Relaxed point defects in Sr4Sb2O (I4/mmm)

Each is one defect in a periodic cell, named by the atoms that it adds and removes. Nearby atoms may have rearranged, and its site needn't be the most stable one. Unless it was free, the lattice is the bulk crystal's, which may come from another functional.

Sb in place of one Sr atom (O8Sb17Sr31, charge -3), loosely relaxed in r2SCAN+rVV10:
56
Lattice="-9.9139 0 0 0 -9.9139 0 -4.957 -4.957 17.2082" pbc="T T T"
Sr -7.541 -9.924 0.14
Sr -2.44 -9.927 0.108
Sr -9.922 -7.549 0.146
Sr -9.924 -2.44 0.116
Sb -2.722 -7.301 2.221
Sb -7.142 -7.158 2.231
Sb -7.292 -2.719 2.222
Sb -2.561 -2.563 2.347
Sr -9.856 -5.098 2.841
Sr -5.089 -9.864 2.853
Sr -4.905 -4.91 3.016
Sb -9.02 -9.014 3.321
Sr -2.146 -7.653 5.324
Sr -7.66 -2.145 5.327
Sr -7.489 -7.484 5.628
Sr -2.446 -2.441 5.587
Sb -4.954 -9.926 6.229
Sb -9.929 -4.951 6.225
Sb -4.952 -4.947 6.287
Sb -10.023 -10.016 6.513
Sr -4.957 -7.451 8.592
Sr -7.453 -4.957 8.59
Sr -2.506 -4.998 8.616
Sr -5.001 -2.504 8.618
Sr -7.47 -9.947 8.691
Sr -2.531 -9.942 8.723
Sr -9.949 -7.469 8.69
Sr -9.943 -2.529 8.72
O -7.452 -7.45 8.786
O -12.439 -12.437 8.882
O -7.461 -12.415 8.937
O -12.417 -7.458 8.939
Sb -9.936 -9.937 11.02
Sb -5.002 -9.932 11.023
Sb -9.933 -5.002 11.021
Sb -4.989 -4.988 10.959
Sr -12.443 -12.447 11.49
Sr -7.444 -12.439 11.501
Sr -12.436 -7.447 11.501
Sr -7.434 -7.436 11.482
Sr -9.909 -9.907 14.283
Sr -4.982 -4.98 14.34
Sr -4.994 -9.95 14.385
Sr -9.951 -4.995 14.388
Sb -12.445 -12.442 14.79
Sb -7.412 -12.428 14.801
Sb -12.432 -7.417 14.804
Sb -7.429 -7.433 14.802
O -9.919 -9.921 16.755
O -4.988 -4.992 16.769
Sr -9.907 -12.391 17.013
Sr -12.39 -9.911 17.02
O -4.973 -9.951 17.129
Sr -7.462 -9.918 17.122
Sr -9.916 -7.465 17.12
O -9.946 -4.976 17.097

Sb in place of one Sr atom (O8Sb17Sr31, charge -5), loosely relaxed in r2SCAN+rVV10:
56
Lattice="-9.9139 0 0 0 -9.9139 0 -4.957 -4.957 17.2082" pbc="T T T"
O -9.916 -4.959 0.023
Sr -7.559 -9.916 0.216
Sr -2.374 -9.911 0.201
Sr -9.921 -7.563 0.23
Sr -9.916 -2.358 0.219
Sb -7.202 -7.206 2.19
Sb -2.716 -7.211 2.195
Sb -7.199 -2.715 2.19
Sb -2.707 -2.698 2.196
Sr -4.972 -9.913 2.758
Sr -9.908 -4.956 2.75
Sr -4.944 -4.957 3.059
Sb -9.862 -9.903 3.336
Sr -2.079 -7.817 5.21
Sr -7.795 -2.102 5.233
Sr -2.085 -2.095 5.236
Sr -7.789 -7.798 5.272
Sb -4.949 -9.91 6.174
Sb -9.919 -4.954 6.174
Sb -4.981 -4.957 6.286
Sb -9.9 -9.908 6.806
Sr -4.955 -7.427 8.537
Sr -7.431 -4.955 8.543
Sr -2.488 -4.956 8.53
Sr -4.957 -2.485 8.536
Sr -9.913 -12.413 8.758
Sr -12.411 -9.913 8.761
Sr -7.413 -9.914 8.758
Sr -9.913 -7.414 8.764
O -12.409 -12.408 8.971
O -7.419 -12.405 8.983
O -12.408 -7.417 8.982
O -7.42 -7.419 8.978
Sb -4.955 -4.955 10.959
Sb -9.909 -9.916 11.073
Sb -4.959 -9.911 11.06
Sb -9.913 -4.957 11.061
Sr -12.434 -12.438 11.492
Sr -7.393 -12.435 11.503
Sr -12.436 -7.39 11.501
Sr -7.391 -7.393 11.501
Sr -9.916 -9.916 14.286
Sr -4.96 -4.96 14.337
Sr -4.962 -9.922 14.429
Sr -9.922 -4.96 14.434
Sb -12.435 -12.431 14.824
Sb -7.397 -12.439 14.826
Sb -12.449 -7.398 14.835
Sb -7.399 -7.4 14.817
O -9.916 -9.916 16.676
O -4.967 -4.955 16.695
Sr -9.922 -12.362 17.076
Sr -12.366 -9.921 17.08
Sr -7.466 -9.915 17.081
Sr -9.917 -7.47 17.076
O -9.923 -4.96 17.197

Sb in place of one Sr atom (O8Sb17Sr31, charge -2, atomic moments summing to 0.4 μB), relaxed in r2SCAN+rVV10:
56
Lattice="-9.9139 0 0 0 -9.9139 0 -4.957 -4.957 17.2082" pbc="T T T"
O -9.914 -4.997 0.025
Sr -7.527 -9.926 0.126
Sr -2.391 -9.933 0.113
Sr -9.914 -2.454 0.092
Sb -7.108 -7.375 2.347
Sb -2.785 -7.375 2.315
Sb -7.341 -2.594 2.315
Sb -2.558 -2.597 2.338
Sr -9.917 -5.008 2.822
Sr -4.946 -9.999 2.875
Sb -9.877 -8.4 3.032
Sr -4.955 -4.882 3.021
Sr -2.297 -7.517 5.536
Sr -7.609 -7.516 5.575
Sr -7.531 -2.429 5.559
Sr -2.39 -2.428 5.586
Sb -4.959 -9.94 6.227
Sb -9.917 -4.941 6.248
Sb -4.958 -4.962 6.281
Sb -9.917 -9.989 6.401
Sr -4.957 -7.458 8.586
Sr -12.395 -4.983 8.628
Sr -7.435 -4.981 8.625
Sr -4.959 -2.503 8.628
Sr -12.392 -9.939 8.672
Sr -7.439 -9.94 8.67
Sr -9.916 -7.466 8.691
Sr -9.915 -2.513 8.709
O -12.4 -12.42 8.843
O -12.394 -7.457 8.831
O -7.438 -7.457 8.805
O -7.431 -12.42 8.851
Sb -9.912 -9.937 11.019
Sb -4.958 -9.93 10.997
Sb -9.912 -4.991 11.023
Sb -4.959 -4.991 10.956
Sr -12.408 -12.432 11.481
Sr -7.419 -12.434 11.483
Sr -12.406 -7.449 11.481
Sr -7.423 -7.449 11.483
Sr -9.914 -9.929 14.315
Sr -4.957 -9.915 14.316
Sr -4.956 -5.031 14.303
Sr -9.917 -5.017 14.385
Sb -12.413 -12.428 14.808
Sb -7.417 -12.428 14.806
Sb -12.417 -7.466 14.827
Sb -7.418 -7.468 14.82
O -4.958 -5.013 16.715
O -9.916 -9.946 16.846
Sr -9.911 -12.433 17.045
Sr -4.961 -12.464 17.113
Sr -12.37 -9.933 17.143
Sr -7.46 -9.932 17.143
Sr -9.914 -7.471 17.135
O -9.915 -5.005 17.068

Sb in place of one Sr atom (O8Sb17Sr31, charge -4, atomic moments summing to 0.4 μB), relaxed in r2SCAN+rVV10:
56
Lattice="-9.9139 0 0 0 -9.9139 0 -4.957 -4.957 17.2082" pbc="T T T"
Sr -7.507 -9.914 0.117
Sr -2.41 -9.914 0.116
Sr -9.915 -7.512 0.128
Sr -9.915 -2.407 0.122
Sb -7.247 -7.254 2.206
Sb -2.673 -7.252 2.196
Sb -7.246 -2.668 2.195
Sb -2.663 -2.661 2.209
Sr -4.961 -9.914 2.78
Sr -9.912 -4.958 2.766
Sr -4.954 -4.957 3.011
Sb -9.899 -9.917 3.766
Sr -7.719 -7.715 5.347
Sr -2.176 -7.733 5.305
Sr -7.73 -2.184 5.31
Sr -2.188 -2.189 5.343
Sb -4.954 -9.911 6.187
Sb -9.916 -4.955 6.183
Sb -4.964 -4.955 6.261
Sb -9.912 -9.91 6.751
Sr -4.954 -7.423 8.557
Sr -7.425 -4.954 8.558
Sr -2.489 -4.96 8.553
Sr -4.959 -2.489 8.555
Sr -9.912 -12.423 8.761
Sr -12.421 -9.912 8.763
Sr -7.401 -9.914 8.762
Sr -9.914 -7.402 8.765
O -12.41 -12.409 8.949
O -7.419 -12.408 8.969
O -12.409 -7.417 8.969
O -7.417 -7.417 8.954
Sb -4.955 -9.913 11.046
Sb -9.913 -4.956 11.047
Sb -4.956 -4.957 10.958
Sb -9.912 -9.914 11.056
Sr -12.427 -12.432 11.488
Sr -7.395 -12.43 11.496
Sr -12.428 -7.395 11.496
Sr -7.394 -7.397 11.491
Sr -9.915 -9.915 14.275
Sr -4.96 -4.957 14.339
Sr -4.957 -9.917 14.38
Sr -9.913 -4.958 14.386
Sb -12.429 -12.427 14.795
Sb -7.398 -12.425 14.8
Sb -12.431 -7.402 14.8
Sb -7.399 -7.406 14.794
O -9.914 -9.913 16.701
O -4.96 -4.958 16.775
Sr -9.918 -12.362 17.061
Sr -12.363 -9.918 17.066
Sr -7.464 -9.912 17.066
Sr -9.912 -7.466 17.064
O -9.916 -4.957 17.127
O -4.957 -9.917 17.164

Sr in place of one O atom (O7Sb16Sr33, charge +2), loosely relaxed in r2SCAN+rVV10:
56
Lattice="-9.9139 0 0 0 -9.9139 0 -4.957 -4.957 17.2082" pbc="T T T"
Sr -0.01 -7.419 -0.001
Sr -2.53 -0.017 0.046
Sr -4.958 -7.455 0.086
Sr -7.406 -4.997 0.082
Sr -2.509 -4.992 0.086
Sr -4.951 -2.523 0.12
Sr -7.382 -0.035 0.051
O -4.954 -9.94 0.154
O -4.957 -4.994 0.279
Sr -9.903 -2.558 0.274
Sb -7.475 -7.479 2.391
Sb -2.446 -7.477 2.397
Sb -7.438 -2.515 2.442
Sb -2.467 -2.51 2.443
Sr -4.954 -9.944 2.94
Sr -4.955 -5.004 2.922
Sr -9.911 -5.034 3.037
Sr -9.912 -9.915 3.108
Sr -7.408 -7.471 5.676
Sr -2.509 -7.471 5.679
Sr -7.391 -2.528 5.704
Sr -2.53 -2.53 5.709
Sb -4.957 -9.957 6.313
Sb -9.914 -9.932 6.318
Sb -9.906 -5.027 6.291
Sb -4.957 -5.008 6.311
Sr -9.914 -2.527 8.479
Sr -9.915 -7.477 8.643
Sr -12.399 -9.946 8.654
Sr -7.431 -9.944 8.655
Sr -4.958 -7.486 8.697
Sr -12.396 -5.019 8.652
Sr -7.43 -5.018 8.659
Sr -4.956 -2.524 8.712
O -12.366 -12.439 8.8
O -7.461 -12.435 8.811
O -12.402 -7.482 8.853
O -7.427 -7.482 8.879
Sb -9.918 -9.926 10.992
Sb -9.914 -5.041 11.004
Sb -4.956 -9.962 11.12
Sb -4.953 -5.004 11.064
Sr -12.031 -12.438 11.344
Sr -7.799 -12.436 11.348
Sr -12.336 -7.496 11.488
Sr -7.489 -7.503 11.485
Sr -4.958 -12.466 13.04
Sr -9.914 -9.924 14.273
Sr -4.95 -5.56 14.319
Sr -9.918 -5.019 14.312
Sr -4.965 -9.566 14.57
Sb -7.519 -12.409 14.848
Sb -12.311 -12.409 14.855
Sb -12.3 -7.494 14.917
Sb -7.517 -7.488 14.922
O -4.958 -9.918 17.11

Sr in place of one O atom (O7Sb16Sr33, charge +4), relaxed in r2SCAN+rVV10:
56
Lattice="-9.9139 0 0 0 -9.9139 0 -4.957 -4.957 17.2082" pbc="T T T"
Sr -9.906 -7.303 0.011
Sr -4.952 -7.443 0.11
Sr -7.39 -4.991 0.099
Sr -2.522 -4.992 0.101
Sr -4.959 -2.544 0.146
Sr -7.277 -0.028 0.082
Sr -2.634 -0.041 0.084
O -4.955 -9.944 0.221
Sr -9.916 -2.637 0.23
O -4.956 -5 0.306
Sb -7.518 -7.521 2.373
Sb -2.385 -7.523 2.368
Sb -7.488 -2.469 2.428
Sb -2.425 -2.473 2.434
Sr -4.954 -9.943 3.01
Sr -4.953 -5.007 2.955
Sr -9.908 -5.021 3.078
Sr -9.908 -9.937 3.255
Sr -7.413 -7.467 5.7
Sr -2.508 -7.47 5.692
Sr -7.386 -2.528 5.73
Sr -2.532 -2.528 5.732
Sb -4.956 -9.95 6.313
Sb -9.913 -5.03 6.289
Sb -4.957 -5.004 6.293
Sb -9.914 -9.925 6.383
Sr -9.915 -2.536 8.484
Sr -12.396 -5.018 8.634
Sr -7.435 -5.018 8.635
Sr -12.405 -9.945 8.667
Sr -7.428 -9.944 8.659
Sr -9.917 -7.469 8.652
Sr -4.96 -7.486 8.683
Sr -4.958 -2.51 8.686
O -12.37 -12.44 8.781
O -7.459 -12.437 8.779
O -12.404 -7.48 8.862
O -7.43 -7.481 8.855
Sb -9.916 -9.932 11.013
Sb -9.91 -5.04 10.99
Sb -4.957 -4.996 11.004
Sb -4.962 -9.937 11.112
Sr -12.023 -12.449 11.309
Sr -7.797 -12.444 11.311
Sr -7.506 -7.505 11.444
Sr -12.326 -7.495 11.451
Sr -4.948 -12.441 12.974
Sr -4.97 -5.561 14.124
Sr -9.919 -5.027 14.229
Sr -9.916 -9.934 14.26
Sr -4.962 -9.555 14.506
Sb -12.362 -12.474 14.889
Sb -7.44 -12.495 14.897
Sb -12.353 -7.446 14.962
Sb -7.488 -7.449 14.956
O -4.956 -9.906 17.13

Sr in place of one O atom (O7Sb16Sr33, charge -2), loosely relaxed in r2SCAN+rVV10:
56
Lattice="-9.9139 0 0 0 -9.9139 0 -4.957 -4.957 17.2082" pbc="T T T"
Sr -2.661 -9.907 0.048
Sr -9.923 -7.253 0.048
Sr -2.498 -4.956 0
Sr -9.914 -0.005 0.004
Sb -7.446 -7.453 2.365
Sb -2.487 -7.429 2.377
Sb -7.441 -2.47 2.351
Sb -2.463 -2.471 2.368
Sr -4.984 -9.911 2.91
Sr -4.959 -4.956 2.912
Sr -9.92 -4.93 2.908
Sr -9.896 -9.936 2.996
Sr -7.44 -7.448 5.68
Sr -2.481 -7.435 5.681
Sr -7.45 -2.466 5.669
Sr -2.467 -2.476 5.679
Sb -4.963 -9.912 6.234
Sb -9.92 -4.957 6.232
Sb -9.913 -9.92 6.273
Sb -4.961 -4.956 6.275
Sr -7.435 -9.917 8.609
Sr -2.479 -9.918 8.603
Sr -9.91 -7.435 8.603
O -7.433 -7.438 8.601
Sr -4.957 -7.441 8.607
O -2.477 -7.437 8.6
Sr -12.387 -4.957 8.607
Sr -7.433 -4.959 8.599
Sr -9.911 -2.481 8.609
O -7.433 -2.481 8.597
Sr -4.955 -2.482 8.599
O -2.476 -2.48 8.599
Sb -9.902 -9.918 10.931
Sb -4.955 -4.958 10.937
Sb -4.95 -9.92 10.978
Sb -9.905 -4.966 10.976
Sr -12.399 -12.401 11.525
Sr -7.418 -12.411 11.539
Sr -12.385 -7.442 11.522
Sr -7.428 -7.427 11.526
Sr -4.972 -4.939 14.214
Sr -9.907 -9.923 14.286
Sr -4.949 -9.949 14.309
Sr -9.884 -4.965 14.31
Sb -12.407 -12.407 14.839
Sb -12.379 -7.451 14.823
Sb -7.419 -7.424 14.84
Sb -7.423 -12.41 14.855
Sr -9.916 -12.372 17.206
Sr -12.368 -9.92 17.2
O -9.911 -9.916 17.195
O -4.954 -9.916 17.158
Sr -4.944 -7.62 17.157
Sr -9.908 -7.459 17.199
Sr -12.208 -4.97 17.154
O -9.912 -4.959 17.172

Sr in place of one O atom (O7Sb16Sr33, charge +3, atomic moments summing to 0.2 μB), relaxed in r2SCAN+rVV10:
56
Lattice="-9.9139 0 0 0 -9.9139 0 -4.957 -4.957 17.2082" pbc="T T T"
Sr -4.955 -7.452 0.101
Sr -7.395 -4.997 0.092
Sr -2.514 -4.993 0.096
Sr -4.954 -2.538 0.141
Sr -7.325 -0.036 0.082
Sr -2.584 -0.031 0.08
O -4.955 -9.946 0.257
O -4.954 -5.001 0.301
Sr -9.907 -2.595 0.255
Sb -7.497 -7.495 2.386
Sb -2.413 -7.494 2.386
Sb -7.463 -2.497 2.442
Sb -2.443 -2.495 2.441
Sr -4.954 -5.005 2.936
Sr -4.953 -9.944 2.964
Sr -9.911 -5.03 3.063
Sr -9.91 -9.925 3.165
Sr -7.409 -7.471 5.674
Sr -2.51 -7.475 5.673
Sr -7.379 -2.529 5.709
Sr -2.538 -2.53 5.707
Sb -4.959 -9.95 6.319
Sb -9.919 -9.925 6.342
Sb -9.914 -5.034 6.295
Sb -4.958 -5.01 6.306
Sr -9.915 -2.532 8.468
Sr -9.916 -7.477 8.644
Sr -12.397 -5.021 8.642
Sr -7.433 -5.02 8.645
Sr -12.402 -9.945 8.658
Sr -7.431 -9.944 8.652
Sr -4.959 -7.484 8.692
Sr -4.958 -2.519 8.709
O -12.367 -12.441 8.797
O -7.464 -12.437 8.794
O -12.404 -7.482 8.879
O -7.429 -7.482 8.878
Sb -9.92 -9.923 10.987
Sb -9.91 -5.045 10.98
Sb -4.957 -5.003 11.045
Sb -4.964 -9.939 11.108
Sr -12.024 -12.444 11.318
Sr -7.804 -12.435 11.317
Sr -12.336 -7.494 11.464
Sr -7.493 -7.504 11.462
Sr -4.956 -12.441 13.005
Sr -9.918 -5.025 14.238
Sr -9.908 -9.935 14.253
Sr -4.959 -5.538 14.254
Sr -4.957 -9.547 14.536
Sb -12.335 -12.46 14.868
Sb -7.489 -12.451 14.869
Sb -12.315 -7.47 14.94
Sb -7.511 -7.465 14.939
O -4.955 -9.909 17.11
Sr -4.957 -12.315 17.206

Sr in place of one O atom (O7Sb16Sr33, charge -1, atomic moments summing to 0.3 μB), relaxed in r2SCAN+rVV10:
56
Lattice="-9.9139 0 0 0 -9.9139 0 -4.957 -4.957 17.2082" pbc="T T T"
Sb -2.547 -7.335 2.221
Sb -2.52 -2.602 2.203
Sb -7.463 -7.382 2.291
Sb -7.383 -2.556 2.263
Sr -4.611 -9.963 2.757
Sr -10.485 -9.906 2.923
Sr -5.037 -4.971 2.957
Sr -9.876 -4.933 2.955
Sr -7.542 -9.936 4.188
Sr -2.535 -7.464 5.539
Sr -2.509 -2.442 5.523
Sr -7.467 -2.881 5.672
Sr -7.511 -7.05 5.761
Sb -4.993 -9.946 6.14
Sb -10.018 -9.883 6.223
Sb -4.914 -4.951 6.249
Sb -10.056 -4.944 6.253
Sr -7.483 -9.912 8.461
Sr -2.535 -9.913 8.545
O -7.483 -7.405 8.524
Sr -9.97 -12.379 8.583
Sr -9.976 -7.433 8.581
Sr -4.996 -7.439 8.556
Sr -2.52 -4.955 8.606
Sr -4.995 -2.473 8.566
O -7.485 -12.406 8.68
Sr -7.494 -4.949 8.704
O -12.439 -12.38 8.803
O -2.533 -7.445 8.776
Sb -9.944 -9.899 10.905
Sb -5.028 -9.906 10.898
Sb -9.959 -4.959 10.943
Sb -5.01 -4.968 10.876
Sr -12.431 -12.361 11.397
Sr -7.485 -12.341 11.395
Sr -12.438 -7.46 11.395
Sr -7.486 -7.477 11.441
Sr -4.943 -4.959 14.064
Sr -9.96 -9.928 14.232
Sr -4.974 -9.921 14.236
Sr -9.995 -4.961 14.233
Sb -7.456 -12.403 14.705
Sb -12.437 -7.418 14.744
Sb -7.441 -7.434 14.716
Sb -12.44 -12.428 14.754
O -9.947 -9.929 16.806
O -4.978 -9.92 16.88
Sr -7.5 -4.955 16.935
Sr -7.479 -9.922 17.043
Sr -9.937 -7.475 17.05
O -9.921 -4.964 16.985
Sr -9.946 -12.376 17.073
Sr -4.993 -12.341 17.117
Sr -12.402 -9.924 17.08
Sr -4.964 -7.498 17.114
Sr -12.367 -4.97 17.197

Sr in place of one Sb atom (O8Sb15Sr33, charge +1, atomic moments summing to 0.5 μB), relaxed in r2SCAN+rVV10:
56
Lattice="-9.9139 0 0 0 -9.9139 0 -4.957 -4.957 17.2082" pbc="T T T"
Sr -4.954 -7.43 0.042
Sr -7.426 -4.957 0.047
Sr -2.483 -4.956 0.045
Sr -4.954 -2.484 0.043
O -4.955 -4.956 0.316
Sr -9.914 -9.912 2.221
Sb -7.499 -7.511 2.427
Sb -2.411 -7.505 2.418
Sb -7.502 -2.405 2.418
Sb -2.408 -2.407 2.435
Sr -4.949 -4.956 2.863
Sr -4.951 -9.915 2.986
Sr -9.913 -4.957 2.966
Sr -9.897 -9.927 5.374
Sr -2.632 -7.285 5.81
Sr -7.261 -7.248 5.776
Sr -7.282 -2.637 5.796
Sr -2.659 -2.648 5.803
Sb -4.979 -9.911 6.255
Sb -9.911 -4.952 6.25
Sb -4.962 -4.958 6.306
Sr -7.429 -9.918 8.613
Sr -2.492 -9.91 8.6
Sr -9.918 -7.424 8.605
Sr -9.909 -2.487 8.606
O -12.408 -12.405 8.68
O -7.417 -12.412 8.738
Sr -4.96 -12.382 8.731
O -12.412 -7.417 8.68
O -7.425 -7.422 8.746
Sr -4.96 -7.445 8.728
Sr -12.383 -4.957 8.726
Sr -7.445 -4.956 8.735
Sb -9.927 -9.909 10.929
Sb -4.952 -9.912 11.006
Sb -9.923 -4.957 11.006
Sb -4.952 -4.956 11.031
Sr -12.372 -12.372 11.496
Sr -7.45 -12.378 11.496
Sr -7.456 -7.456 11.484
Sr -12.379 -7.448 11.505
Sr -9.91 -9.915 14.183
Sr -4.956 -9.914 14.29
Sr -9.911 -4.958 14.299
Sr -4.958 -4.958 14.293
Sb -12.353 -12.356 14.844
Sb -7.468 -12.355 14.843
Sb -12.354 -7.477 14.845
Sb -7.466 -7.476 14.844
Sr -4.955 -12.332 17.087
O -4.954 -9.915 17.125
Sr -4.956 -7.496 17.088
Sr -12.33 -4.957 17.084
O -9.911 -4.958 17.084
Sr -7.493 -4.958 17.086
O -4.954 -4.958 17.058

Sr in place of one Sb atom (O8Sb15Sr33, charge +3), relaxed in r2SCAN+rVV10:
56
Lattice="-9.9139 0 0 0 -9.9139 0 -4.957 -4.957 17.2082" pbc="T T T"
Sr -9.829 -7.409 0.018
Sr -7.353 -4.959 0.036
Sr -9.832 -2.51 0.01
O -9.78 -9.919 0.121
O -4.877 -9.914 0.123
Sr -2.396 -9.914 0.099
Sr -4.87 -7.421 0.053
Sr -2.402 -4.96 0.114
Sr -4.866 -2.493 0.056
O -9.845 -4.959 0.16
O -4.866 -4.957 0.285
Sb -7.353 -7.409 2.384
Sb -7.346 -2.508 2.371
Sb -2.364 -7.492 2.523
Sb -2.362 -2.423 2.532
Sr -9.42 -9.922 2.557
Sr -5.129 -9.911 2.789
Sr -9.809 -4.956 2.912
Sr -4.95 -4.963 2.872
Sr -2.026 -9.911 4.613
Sr -7.42 -7.362 5.75
Sr -7.419 -2.537 5.729
Sr -2.672 -6.945 5.893
Sr -2.663 -2.944 5.929
Sb -4.875 -9.918 6.169
Sb -9.934 -4.965 6.256
Sb -5.106 -4.953 6.281
O -7.484 -7.464 8.312
O -7.486 -2.446 8.31
O -2.519 -7.406 8.446
O -2.517 -2.508 8.445
Sr -5.017 -12.397 8.638
Sr -7.432 -9.913 8.575
Sr -2.546 -9.911 8.632
Sr -9.945 -7.427 8.585
Sr -5.011 -7.43 8.635
Sr -7.491 -4.954 8.615
Sr -9.94 -2.487 8.586
Sr -12.419 -4.96 8.834
Sb -9.918 -9.913 10.913
Sb -4.999 -9.912 10.976
Sb -9.905 -4.957 11.005
Sb -5.021 -4.956 11.02
Sr -12.395 -12.366 11.614
Sr -12.396 -7.463 11.614
Sr -7.448 -12.386 11.661
Sr -7.446 -7.438 11.654
Sr -9.846 -9.915 14.26
Sr -4.914 -9.918 14.317
Sr -9.798 -4.957 14.326
Sr -4.928 -4.958 14.322
Sb -12.305 -12.36 14.864
Sb -7.368 -12.38 14.926
Sb -12.305 -7.472 14.862
Sb -7.37 -7.452 14.925
Sr -12.268 -4.959 17.042

Sr in place of one Sb atom (O8Sb15Sr33, charge +5), relaxed in r2SCAN+rVV10:
56
Lattice="-9.9139 0 0 0 -9.9139 0 -4.957 -4.957 17.2082" pbc="T T T"
O -0.112 -9.907 0.03
Sr -2.556 -4.951 0.034
Sr -7.479 -9.91 0.072
Sr -5.029 -7.412 0.073
Sr -7.498 -4.951 0.1
Sr -5.026 -2.494 0.073
O -5.011 -9.911 0.184
O -5.041 -4.952 0.349
Sr -10.33 -9.902 2.431
Sb -2.51 -7.406 2.39
Sb -2.499 -2.496 2.401
Sb -7.575 -7.482 2.531
Sb -7.574 -2.425 2.519
Sr -4.695 -9.917 2.757
Sr -4.952 -4.948 2.861
Sr -10.021 -4.958 2.957
Sr -7.759 -9.916 4.499
Sr -2.631 -7.29 5.722
Sr -2.625 -2.632 5.737
Sr -7.263 -6.943 5.894
Sr -7.26 -2.993 5.871
Sb -5.055 -9.918 6.18
Sb -9.939 -4.962 6.276
Sb -4.861 -4.962 6.318
O -2.451 -7.492 8.259
O -2.447 -2.428 8.25
O -7.464 -7.437 8.357
O -7.459 -2.49 8.358
Sr -4.94 -7.431 8.646
Sr -12.397 -4.962 8.636
Sr -4.943 -2.491 8.642
Sr -7.343 -9.918 8.691
Sr -2.587 -9.917 8.654
Sr -9.932 -7.343 8.682
Sr -9.928 -2.578 8.677
Sr -7.426 -4.96 8.823
Sb -9.938 -9.92 10.833
Sb -4.958 -9.922 11.003
Sb -9.954 -4.96 11.023
Sb -4.932 -4.965 11.024
Sr -12.438 -12.405 11.725
Sr -7.419 -12.395 11.69
Sr -12.445 -7.425 11.728
Sr -7.426 -7.444 11.686
Sr -9.984 -9.912 14.229
Sr -10.024 -4.953 14.328
Sr -5.005 -9.908 14.412
Sr -4.979 -4.952 14.371
Sb -12.424 -12.371 14.945
Sb -7.551 -12.344 14.88
Sb -7.548 -7.467 14.881
Sb -12.424 -7.44 14.945
Sr -7.554 -4.953 17.014
Sr -5.031 -12.348 17.175
O -5.017 -9.909 17.156
Sr -5.031 -7.471 17.184

Sr in place of one Sb atom (O8Sb15Sr33, charge -1, atomic moments summing to 0.6 μB), loosely relaxed in r2SCAN+rVV10:
56
Lattice="-9.9139 0 0 0 -9.9139 0 -4.957 -4.957 17.2082" pbc="T T T"
O -4.872 -4.931 0.047
Sr -2.401 -4.93 0.039
Sb -7.325 -7.374 2.286
Sb -7.316 -2.465 2.292
Sb -2.352 -7.461 2.387
Sb -2.365 -2.4 2.384
Sr -9.581 -9.881 2.517
Sr -4.968 -4.95 2.812
Sr -4.922 -9.885 2.924
Sr -9.825 -4.882 2.998
Sr -10.812 -10.018 5.508
Sr -7.55 -7.479 5.634
Sr -2.7 -7.07 5.627
Sr -2.781 -2.912 5.63
Sr -7.513 -2.433 5.627
Sb -4.759 -9.955 6.202
Sb -5.167 -5.01 6.243
Sb -10.025 -4.968 6.289
Sr -10.014 -12.39 8.628
Sr -7.508 -9.939 8.595
Sr -10.018 -7.508 8.615
Sr -5.022 -12.41 8.698
Sr -2.524 -9.946 8.71
Sr -5.018 -7.484 8.683
Sr -7.541 -4.986 8.66
O -7.496 -12.414 8.807
O -7.499 -7.464 8.798
Sr -12.443 -4.989 8.809
O -12.494 -12.464 9.014
O -12.489 -7.424 9.001
Sb -9.936 -9.935 11.021
Sb -5.025 -9.934 11.031
Sb -9.94 -4.988 11.043
Sb -5.051 -4.981 11.033
Sr -7.503 -7.468 11.444
Sr -12.427 -12.381 11.509
Sr -7.507 -12.392 11.454
Sr -12.427 -7.491 11.5
Sr -9.848 -9.895 14.267
Sr -4.923 -9.888 14.299
Sr -9.828 -4.933 14.298
Sr -4.921 -4.936 14.278
Sb -12.32 -12.361 14.825
Sb -7.369 -12.363 14.845
Sb -12.319 -7.421 14.826
Sb -7.364 -7.417 14.845
Sr -14.792 -12.334 17.15
O -14.805 -9.881 17.079
Sr -14.792 -7.43 17.136
Sr -12.264 -4.927 17.064
O -9.817 -4.93 17.103
O -14.761 -14.84 17.19
Sr -7.358 -14.837 17.2
Sr -9.823 -12.366 17.179
Sr -12.321 -9.88 17.159
Sr -9.82 -7.409 17.181

Sr in place of one Sb atom (O8Sb15Sr33, charge -3, atomic moments summing to 0.6 μB), relaxed in r2SCAN+rVV10:
56
Lattice="-9.9139 0 0 0 -9.9139 0 -4.957 -4.957 17.2082" pbc="T T T"
Sb -2.403 -7.459 2.303
Sb -7.303 -7.369 2.27
Sb -7.294 -2.499 2.251
Sb -2.381 -2.403 2.327
Sr -9.629 -9.861 2.539
Sr -4.911 -9.906 2.995
Sr -4.903 -4.952 2.961
Sr -9.908 -4.911 3.073
Sr -10.601 -10.145 5.584
Sr -7.548 -7.466 5.6
Sr -2.599 -7.074 5.57
Sr -2.799 -2.9 5.585
Sr -7.472 -2.443 5.568
Sb -4.851 -9.926 6.24
Sb -5.175 -5.019 6.312
Sb -9.987 -4.862 6.338
Sr -7.534 -9.939 8.598
Sr -10.017 -7.483 8.615
Sr -10.014 -12.373 8.685
Sr -5.031 -12.397 8.706
Sr -2.543 -9.939 8.693
Sr -5.02 -7.473 8.654
Sr -7.548 -4.963 8.683
Sr -2.536 -4.967 8.799
O -7.506 -7.455 8.864
O -7.487 -12.403 8.957
O -12.486 -7.412 9.017
O -12.51 -12.445 9.071
Sb -5.029 -9.916 11.031
Sb -5.05 -4.98 11.039
Sb -9.961 -9.915 11.079
Sb -9.962 -4.981 11.052
Sr -12.435 -12.373 11.532
Sr -7.508 -12.371 11.488
Sr -12.429 -7.475 11.51
Sr -7.511 -7.475 11.457
Sr -9.853 -9.9 14.35
Sr -4.92 -9.894 14.323
Sr -9.833 -4.944 14.321
Sr -4.913 -4.945 14.299
Sb -12.337 -12.385 14.824
Sb -7.355 -12.385 14.818
Sb -12.336 -7.416 14.813
Sb -7.351 -7.411 14.813
O -9.825 -9.899 16.944
O -4.895 -9.893 16.965
O -9.827 -4.943 16.963
O -14.767 -14.847 17.13
Sr -14.791 -12.343 17.149
Sr -12.272 -4.946 17.092
Sr -7.367 -14.849 17.164
Sr -9.831 -12.373 17.161
Sr -12.314 -9.894 17.161
Sr -7.364 -9.896 17.189
Sr -14.791 -7.441 17.155
Sr -9.82 -7.425 17.159
